Relaxed structures from a DFT study of these cases:
- tetrakis(dimethylamido)hafnium adsorbed on a full inhibitor layer of ethanol (bound by EtOH → C2H5O* + ½ H2; 4.7 per nm²) on bare Cu(111)
- the reaction [C2H5O]* + Hf(NMe2)4 → NMe2* + [C2H5O]Hf(NMe2)3 (Hf(NMe2)4 = tetrakis(dimethylamido)hafnium) at a full inhibitor layer of ethanol (bound by EtOH → C2H5O* + ½ H2; 4.7 per nm²) on bare Cu(111)
- the reaction Hf(NMe2)4 → Hf(NMe2)3* + NMe2* (Hf(NMe2)4 = tetrakis(dimethylamido)hafnium) at a full inhibitor layer of ethanol (bound by EtOH → C2H5O* + ½ H2; 4.7 per nm²) on bare Cu(111)
- the reaction Hf(NMe2)4 → C8H23HfN4* + H* (by C-H scission; Hf(NMe2)4 = tetrakis(dimethylamido)hafnium) at a full inhibitor layer of ethanol (bound by EtOH → C2H5O* + ½ H2; 4.7 per nm²) on bare Cu(111)
- tetrakis(dimethylamido)hafnium adsorbed on a full inhibitor layer of ethanol (bound by EtOH → C2H5O* + ½ H2; 4.7 per nm²), less one molecule per cell, on bare Cu(111)
- the reaction [C2H5O]* + Hf(NMe2)4 → NMe2* + [C2H5O]Hf(NMe2)3 (Hf(NMe2)4 = tetrakis(dimethylamido)hafnium) at a full inhibitor layer of ethanol (bound by EtOH → C2H5O* + ½ H2; 4.7 per nm²), less one molecule per cell, on bare Cu(111)
- the reaction Hf(NMe2)4 → Hf(NMe2)3* + NMe2* (Hf(NMe2)4 = tetrakis(dimethylamido)hafnium) at a full inhibitor layer of ethanol (bound by EtOH → C2H5O* + ½ H2; 4.7 per nm²), less one molecule per cell, on bare Cu(111)
- the reaction Hf(NMe2)4 → C8H23HfN4* + H* (by C-H scission; Hf(NMe2)4 = tetrakis(dimethylamido)hafnium) at a full inhibitor layer of ethanol (bound by EtOH → C2H5O* + ½ H2; 4.7 per nm²), less one molecule per cell, on bare Cu(111)

They can include metastable forms and reference structures, such as a clean host or a free molecule. Learned potentials proposed many of the starting structures, and made any amorphous part.

A slab (C12Cu108H30O6), relaxed in r2SCAN+rVV10 with the first 54 atoms held:
156
Lattice="13.0813 0 0 -6.5407 11.3288 0 0 0 25" pbc="T T F"
Cu 2.907 0 6
Cu 7.267 0 6
Cu 11.628 0 6
Cu 0.727 1.259 6
Cu 5.087 1.259 6
Cu 9.448 1.259 6
Cu -1.454 2.518 6
Cu 2.907 2.518 6
Cu 7.267 2.518 6
Cu 0.727 3.776 6
Cu 5.087 3.776 6
Cu 9.448 3.776 6
Cu -1.454 5.035 6
Cu 2.907 5.035 6
Cu 7.267 5.035 6
Cu -3.634 6.294 6
Cu 0.727 6.294 6
Cu 5.087 6.294 6
Cu -1.454 7.553 6
Cu 2.907 7.553 6
Cu 7.267 7.553 6
Cu -3.634 8.811 6
Cu 0.727 8.811 6
Cu 5.087 8.811 6
Cu -5.814 10.07 6
Cu -1.453 10.07 6
Cu 2.907 10.07 6
Cu 1.454 0 8.056
Cu 5.814 0 8.056
Cu 10.174 0 8.056
Cu -0.727 1.259 8.056
Cu 3.634 1.259 8.056
Cu 7.994 1.259 8.056
Cu 1.454 2.518 8.056
Cu 5.814 2.518 8.056
Cu 10.174 2.518 8.056
Cu -0.727 3.776 8.056
Cu 3.634 3.776 8.056
Cu 7.994 3.776 8.056
Cu -2.907 5.035 8.056
Cu 1.454 5.035 8.056
Cu 5.814 5.035 8.056
Cu -0.727 6.294 8.056
Cu 3.634 6.294 8.056
Cu 7.994 6.294 8.056
Cu -2.907 7.553 8.056
Cu 1.454 7.553 8.056
Cu 5.814 7.553 8.056
Cu -5.087 8.811 8.056
Cu -0.727 8.811 8.056
Cu 3.634 8.811 8.056
Cu -2.907 10.07 8.056
Cu 1.454 10.07 8.056
Cu 5.814 10.07 8.056
Cu 2.185 1.232 10.087
Cu 6.531 1.247 10.112
Cu 10.901 1.25 10.116
Cu -0.022 2.526 10.135
Cu 4.364 2.5 10.115
Cu 8.707 2.509 10.103
Cu 2.151 3.765 10.095
Cu 6.535 3.757 10.104
Cu 10.887 3.773 10.12
Cu -0.012 5.019 10.106
Cu 4.361 5.004 10.09
Cu -2.19 6.282 10.115
Cu 2.168 6.277 10.083
Cu 6.536 6.266 10.088
Cu -0.01 7.525 10.112
Cu -4.359 7.551 10.085
Cu 4.367 7.557 10.101
Cu -2.187 8.8 10.11
Cu 2.18 8.791 10.063
Cu 6.528 8.816 10.097
Cu -0.022 10.043 10.084
Cu 4.363 10.058 10.102
Cu -2.188 11.307 10.094
Cu 2.186 11.317 10.088
Cu 6.528 11.321 10.088
Cu 8.71 5.026 10.156
Cu -4.377 10.061 10.157
Cu 11.602 0.008 12.122
Cu 9.389 1.158 12.123
Cu 0.741 1.272 12.094
Cu 5.076 1.254 12.139
Cu 2.883 2.531 12.102
Cu -1.483 5.03 12.143
Cu 2.923 5.025 12.097
Cu 0.785 6.304 12.142
Cu 5.051 6.285 12.103
Cu 2.9 7.528 12.115
Cu 7.227 7.527 12.062
Cu -1.368 7.57 12.143
Cu -3.683 8.835 12.143
Cu 0.769 8.789 12.114
Cu -1.383 10.036 12.149
Cu 2.875 10.02 12.096
Cu 0.747 11.273 12.094
Cu 2.849 0.028 12.187
Cu 7.247 2.438 12.151
Cu -1.401 2.484 12.181
Cu 0.759 3.744 12.226
Cu 5.023 3.765 12.191
Cu 9.413 3.808 12.164
Cu 7.234 5.072 12.179
Cu 9.399 6.261 12.173
Cu 5.027 8.724 12.193
Cu -5.788 10.069 12.177
O 10.099 2.436 13.472
O 6.573 3.742 13.54
O -2.859 7.569 13.478
O 5.766 10.063 13.501
O -2.182 11.276 13.526
O -0.031 5.129 13.559
H 2.356 5.611 14.729
C 4.454 0.077 14.937
H 6.559 0.526 14.924
C 9.894 2.193 14.859
C 0.214 5.525 14.907
H 5.613 5.826 14.929
C -2.908 7.579 14.899
C 5.715 10.149 14.918
H -0.386 0.927 14.968
C 6.562 3.891 14.954
H 0.098 6.615 14.978
H 8.069 7.139 15.009
H -4.625 8.866 14.999
H 10.256 1.185 15.095
H 8.816 2.209 15.058
H 4.494 4.465 15.082
H -0.351 10.143 15.136
H -5.507 11.22 15.119
H 4.125 1.087 15.217
H 1.73 4.033 15.239
H 4.664 10.242 15.222
H 7.546 4.258 15.274
C 1.601 5.114 15.347
H -2.578 6.599 15.266
H -2.195 8.328 15.265
H 6.098 9.21 15.337
H 6.408 2.903 15.409
H 10.276 4.229 15.419
C 5.472 4.843 15.391
C -4.307 7.89 15.38
H -2.78 10.692 15.402
C -0.671 11.153 15.406
C 6.526 11.327 15.412
H -1.391 3.167 15.494
H -0.543 5.068 15.552
C 10.618 3.225 15.688
H 1.775 5.388 16.391
H 13.012 0.082 16.5
H 5.473 4.964 16.478
H -4.355 7.907 16.472
H -0.59 11.271 16.49
H 10.444 3.067 16.755

A slab (C12Cu108H31NO5), relaxed in r2SCAN+rVV10 with the first 54 atoms held:
157
Lattice="13.0813 0 0 -6.5407 11.3288 0 0 0 27.5" pbc="T T F"
Cu 2.907 0 6
Cu 7.267 0 6
Cu 11.628 0 6
Cu 0.727 1.259 6
Cu 5.087 1.259 6
Cu 9.448 1.259 6
Cu -1.454 2.518 6
Cu 2.907 2.518 6
Cu 7.267 2.518 6
Cu 0.727 3.776 6
Cu 5.087 3.776 6
Cu 9.448 3.776 6
Cu -1.454 5.035 6
Cu 2.907 5.035 6
Cu 7.267 5.035 6
Cu -3.634 6.294 6
Cu 0.727 6.294 6
Cu 5.087 6.294 6
Cu -1.454 7.553 6
Cu 2.907 7.553 6
Cu 7.267 7.553 6
Cu -3.634 8.811 6
Cu 0.727 8.811 6
Cu 5.087 8.811 6
Cu -5.814 10.07 6
Cu -1.453 10.07 6
Cu 2.907 10.07 6
Cu 1.454 0 8.055
Cu 5.814 0 8.055
Cu 10.174 0 8.055
Cu -0.727 1.259 8.055
Cu 3.634 1.259 8.055
Cu 7.994 1.259 8.055
Cu 1.454 2.518 8.055
Cu 5.814 2.518 8.055
Cu 10.174 2.518 8.055
Cu -0.727 3.776 8.055
Cu 3.634 3.776 8.055
Cu 7.994 3.776 8.055
Cu -2.907 5.035 8.055
Cu 1.454 5.035 8.055
Cu 5.814 5.035 8.055
Cu -0.727 6.294 8.055
Cu 3.634 6.294 8.055
Cu 7.994 6.294 8.055
Cu -2.907 7.553 8.055
Cu 1.454 7.553 8.055
Cu 5.814 7.553 8.055
Cu -5.087 8.811 8.055
Cu -0.727 8.811 8.055
Cu 3.634 8.811 8.055
Cu -2.907 10.07 8.055
Cu 1.454 10.07 8.055
Cu 5.814 10.07 8.055
Cu 2.173 1.238 10.092
Cu 10.906 1.225 10.11
Cu 6.518 1.262 10.084
Cu -0.012 2.524 10.101
Cu 4.34 2.498 10.083
Cu 8.724 2.496 10.07
Cu 2.168 3.756 10.128
Cu 6.542 3.778 10.085
Cu 10.889 3.762 10.07
Cu -0.005 5.024 10.097
Cu 4.333 5.033 10.118
Cu 8.704 5.015 10.093
Cu -2.171 6.301 10.088
Cu 2.151 6.265 10.08
Cu 6.541 6.278 10.098
Cu 4.376 7.539 10.108
Cu 8.71 7.552 10.116
Cu -2.182 8.802 10.093
Cu 2.166 8.811 10.106
Cu 6.53 8.785 10.113
Cu -4.368 10.063 10.147
Cu -0.009 10.052 10.111
Cu -2.182 11.312 10.118
Cu 2.192 11.301 10.1
Cu 6.515 11.292 10.085
Cu 0.008 7.558 10.181
Cu 4.334 10.051 10.155
Cu 2.915 7.489 12.023
Cu 7.261 0.063 12.05
Cu 0.675 1.252 12.062
Cu 9.437 1.27 12.119
Cu 2.88 2.523 12.132
Cu 7.293 2.522 12.105
Cu 11.584 2.51 12.127
Cu 9.445 3.744 12.132
Cu 5.106 3.75 12.065
Cu -1.501 4.994 12.09
Cu 9.463 6.23 12.084
Cu -1.41 10.091 12.135
Cu 11.568 0.052 12.195
Cu 5.156 1.273 12.158
Cu 0.65 3.697 12.17
Cu 2.96 5.001 12.181
Cu 7.3 4.972 12.175
Cu 5.065 6.247 12.174
Cu 0.682 6.302 12.17
Cu -1.468 7.478 12.18
Cu 7.308 7.535 12.155
Cu 5.022 8.736 12.157
Cu -3.658 8.777 12.167
Cu -5.785 10.047 12.15
Cu -3.686 11.288 12.161
Cu 0.744 8.805 12.252
Cu 2.858 10.068 12.271
O 3.648 1.252 13.503
O 1.43 4.977 13.51
O -2.146 8.84 13.527
O 5.794 10.018 13.488
O 6.542 6.269 13.559
N 1.768 9.454 13.862
H 2.747 7.588 14.156
H 0.772 11.315 14.172
C 2.293 8.407 14.732
C 1.208 10.481 14.74
H 4.129 3.522 14.83
H 0.018 0.812 14.929
C 3.728 1.412 14.914
H 5.58 2.511 14.901
H -0.832 4.502 14.894
C 1.292 4.865 14.921
C 6.484 5.926 14.941
H -3.04 6.722 14.916
C -2.218 8.716 14.94
C 5.919 10.083 14.902
H -5.202 10.959 14.889
H 6.655 4.846 15.043
H 4.342 5.796 14.986
H -0.383 6.207 15.034
H -4.245 8.017 14.956
H 1.557 3.842 15.218
H 4.172 0.505 15.342
H 2.711 1.51 15.314
C 4.559 2.622 15.279
C -3.269 7.705 15.34
H -1.23 8.42 15.318
H 6.271 9.109 15.265
H 4.926 10.269 15.331
C -6.191 11.169 15.309
C -0.12 5.195 15.354
H 2.008 5.546 15.399
H 1.497 7.968 15.354
H 3.067 8.798 15.409
H -2.457 9.697 15.368
H 0.413 10.069 15.38
H 1.982 10.909 15.394
C 5.144 6.301 15.533
H 7.298 6.438 15.466
H 4.975 7.376 15.455
H 4.598 2.758 16.363
H -0.221 5.132 16.44
H -3.33 7.612 16.428
H -6.105 11.228 16.398
H 5.086 6.011 16.585
